Relaxed surfaces of TeCa4O7 (P21)

Miller indices refer to the conventional cell with roughly a = 5.6 Å, b = 5.8 Å, c = 10.2 Å, beta = 105.9°. A slab's termination, or an adsorbate's site, needn't be the most stable one. Unless it was free, the lattice is the bulk crystal's, which may come from another functional.

A (001) slab with H added as an adsorbate (8 Ca, 1 H, 14 O and 2 Te atoms, net moment 0.8 μB), relaxed in RPBE with the first 14 atoms held:
25
Lattice="5.7795 0 0 0 5.9628 0 0 0 23.4294" pbc="T T F"
O 0.809 3.37 6.288
O 4.879 0.358 6.571
Ca 4.581 2.694 6.612
Ca 1.264 5.481 6.622
O 3.353 4.311 7.822
O 2.597 0.977 8.027
Te 4.261 0.006 8.398
Ca 1.495 2.957 8.392
O 0.141 4.957 8.828
O 5.196 1.704 8.927
O 3.661 5.625 10.245
Ca 1.358 0.326 10.405
Ca 4.416 3.307 10.525
O 2.114 2.644 10.684
O 0.5 4.932 12.095
O 5.442 2.052 12.259
Ca 4.249 0.085 12.47
Te 1.46 3.075 12.662
O 3.094 4.251 13.242
O 2.512 1.435 13.358
Ca 4.398 2.677 14.313
Ca 1.288 5.687 14.251
O 0.73 3.472 14.536
O 5.002 0.497 14.964
H 4.541 5.895 15.6

A (001) slab (8 Ca, 14 O and 2 Te atoms), relaxed in RPBE with the first 14 atoms held:
24
Lattice="5.7795 0 0 0 5.9628 0 0 0 23.4294" pbc="T T F"
O 0.809 3.37 6.288
O 4.879 0.358 6.571
Ca 4.581 2.694 6.612
Ca 1.264 5.481 6.622
O 3.353 4.311 7.822
O 2.597 0.977 8.027
Te 4.261 0.006 8.398
Ca 1.495 2.957 8.392
O 0.141 4.957 8.828
O 5.196 1.704 8.927
O 3.661 5.625 10.245
Ca 1.358 0.326 10.405
Ca 4.416 3.307 10.525
O 2.114 2.644 10.684
O 0.577 4.69 12.001
O 5.633 1.981 12.104
Te 1.513 2.992 12.531
Ca 4.278 5.942 12.538
O 3.18 3.96 12.896
O 2.418 1.334 13.112
Ca 4.507 2.509 14.305
Ca 1.185 5.687 14.323
O 0.893 3.351 14.356
O 4.957 0.4 14.645

A (001) slab (16 Ca, 28 O and 4 Te atoms), relaxed in r2SCAN:
48
Lattice="5.6386 0 0 0 5.8436 0 0 0 33.1679" pbc="T T F"
O 0.787 3.286 7.531
O 4.74 0.326 7.827
Ca 4.425 2.633 7.855
Ca 1.251 5.377 7.867
O 3.262 4.219 9.099
O 2.53 0.964 9.268
Te 4.157 0.008 9.628
Ca 1.432 2.9 9.621
O 0.137 4.85 10.041
O 5.082 1.666 10.125
O 3.58 5.544 11.443
Ca 1.316 0.332 11.599
Ca 4.31 3.269 11.682
O 2.059 2.61 11.844
O 0.484 4.542 13.136
O 5.501 1.899 13.21
Te 1.443 2.923 13.643
Ca 4.222 -0.001 13.661
O 3.015 3.956 14.013
O 2.374 1.322 14.204
Ca 4.256 2.514 15.447
O 0.851 3.212 15.48
Ca 1.315 5.543 15.496
O 4.864 0.327 15.772
O 3.574 3.249 17.396
O 1.949 0.29 17.688
Ca 1.485 2.621 17.672
Ca 4.183 5.435 17.721
O 0.426 4.244 18.963
O 5.424 1.035 19.154
Te 1.357 0.001 19.525
Ca 4.217 2.921 19.506
O 2.316 1.62 20.031
O 2.937 4.82 19.958
O 0.741 5.532 21.324
Ca 4.128 0.348 21.486
Ca 1.484 3.253 21.569
O 4.859 2.622 21.725
O 3.357 4.588 23.043
O 2.663 1.928 23.127
Te 4.282 2.929 23.54
Ca 1.368 5.822 23.547
O 0.27 3.885 23.9
O 5.177 1.297 24.069
Ca 1.549 2.455 25.301
O 3.699 3.248 25.341
Ca 4.014 5.555 25.313
O 2.013 0.364 25.637

A (100) slab (16 Ca, 28 O and 4 Te atoms), relaxed in r2SCAN:
48
Lattice="5.8436 0 0 0 10.2832 0 0 0 26.4197" pbc="T T F"
O 0.353 5.231 7.866
O 4.045 7.002 7.937
Ca 2.701 5.15 8.141
O 0.411 8.573 8.345
Te 5.746 6.819 8.718
O 3.427 0.472 8.786
Ca 2.714 8.748 9.044
Ca 5.455 0.23 9.391
O 1.63 6.672 9.644
O 3.302 3.997 9.838
Ca 2.576 1.861 10.236
O 4.976 6.493 10.394
O 0.305 1.975 10.568
Ca 5.483 4.038 10.621
O 1.738 9.631 11.026
Ca 2.948 5.707 11.308
O 4.564 9.412 11.392
Ca 0.384 7.776 11.877
O 1.154 4.831 12.343
O 3.242 1.249 12.423
Te 2.976 9.592 12.508
Ca 5.738 1.009 12.566
O 2.684 7.664 12.582
O 4.341 4.523 12.751
O 1.419 9.846 13.669
O 5.606 6.705 13.837
Ca 2.816 3.077 13.854
Te 0.054 4.777 13.912
O 0.32 2.836 13.997
O 4.076 9.538 14.077
Ca 3.306 6.593 14.543
O 1.643 4.957 15.028
Ca 0.026 8.662 15.111
O 4.66 4.738 15.394
Ca 2.562 0.047 15.799
O 3.227 2.111 15.852
O 2.054 7.876 16.025
Ca 5.498 2.225 16.183
O 0.38 0.088 16.581
O 4.552 7.697 16.776
Ca 2.533 3.856 17.028
Ca 5.636 5.62 17.376
O 0.505 3.614 17.633
Te 2.824 7.55 17.701
O 3.333 5.795 18.075
Ca 5.623 9.219 18.278
O 1.123 7.367 18.482
O 3.274 9.138 18.554

A (11-1) slab (24 Ca, 42 O and 6 Te atoms), relaxed in r2SCAN with the first 24 atoms held:
72
Lattice="8.1204 0 0 -1.9532 10.0924 0 0 0 26.4299" pbc="T T F"
O 3.709 3.005 11.485
O 1.804 9.994 11.661
Ca 1.572 1.426 11.769
Ca 5.511 1.517 11.879
Ca -0.956 7.725 12.055
Ca 3.096 7.713 12.228
O 4.998 9.056 12.322
O 3.959 5.556 12.619
O 1.546 4.252 12.662
O 7.665 1.498 12.955
Ca -0.689 3.807 13.173
Te 3.347 3.8 13.21
O -0.898 6.015 13.424
O -0.779 9.508 13.624
O 5.178 3.399 13.738
O 2.7 2.079 13.794
Ca 1.414 9.946 13.987
Te 5.508 9.956 13.959
O 2.095 7.83 14.182
O 5.626 0.373 14.291
Ca 5.322 5.958 14.528
Ca 1.095 5.915 14.551
O 2.995 4.534 14.945
O 5.303 8.279 14.935
O 7.558 2.082 7.509
O 5.587 9.008 7.859
Ca 5.777 0.616 8.031
Ca 0.982 0.558 8.159
Ca 3.041 7.055 8.324
O 0.93 8.191 8.31
Ca -1.072 7.045 8.354
O -0.324 4.83 8.599
O 5.434 3.256 8.763
O 3.429 0.701 8.86
Te 7.303 3.054 9.144
Ca 3.271 3.031 9.213
O 3.061 5.262 9.405
O 1.057 2.646 9.636
O 3.173 8.827 9.637
O 6.836 1.26 9.898
Te 1.315 9.179 9.954
Ca 5.332 9.107 10.13
O 5.96 6.983 10.211
O -0.526 9.634 10.269
Ca 1.09 5.109 10.547
Ca 5.078 5.035 10.64
O 7.026 3.761 10.922
O 1.124 7.478 10.88
O -0.348 3.929 15.406
O 7.936 0.735 15.62
Ca 5.811 2.236 15.828
Ca 1.412 2.459 15.944
Ca -0.934 8.631 16.232
O 1.207 9.58 16.216
Ca 3.45 8.5 16.283
O -0.076 6.492 16.496
O 5.654 5.128 16.746
O 3.659 2.272 16.919
Ca 3.436 4.569 17.163
Te -0.604 4.699 17.21
O 1.262 4.382 17.493
O 5.322 0.419 17.569
Te 3.426 0.534 17.734
O 7.017 2.935 17.716
O 3.264 6.715 17.749
O 1.628 1.05 17.917
O 5.766 8.678 17.863
Ca 7.527 0.717 18.182
Ca 1.184 6.922 18.445
Ca 5.367 6.764 18.556
O -0.782 5.603 18.885
O 1.373 9.243 18.97
